Relaxed structures: Na4SrCS

In Na4SrCS, every S atom was replaced by O or Se. Each began in the structure of Na4SrCS, and the atoms and the lattice relaxed within its symmetry.

Na4SrCO (P-6m2), unstable to distortion according to a learned potential, relaxed in PBEsol (VASP):
{"group": "P-6m2", "cell": {"a": 4.635, "c": 7.793}, "sites": [["C", "1f", "2/3", "1/3", 0.5], ["Na", "2h", "1/3", "2/3", 0.2822], ["Na", "2i", "2/3", "1/3", 0.1588], ["O", "1c", "1/3", "2/3", 0], ["Sr", "1b", 0, 0, 0.5]]}

Na4SrCSe (P-6m2), unstable to distortion according to a learned potential, relaxed in PBEsol (VASP):
{"group": "P-6m2", "cell": {"a": 4.755, "c": 8.677}, "sites": [["C", "1f", "2/3", "1/3", 0.5], ["Na", "2h", "1/3", "2/3", 0.3221], ["Na", "2i", "2/3", "1/3", 0.164], ["Se", "1c", "1/3", "2/3", 0], ["Sr", "1b", 0, 0, 0.5]]}
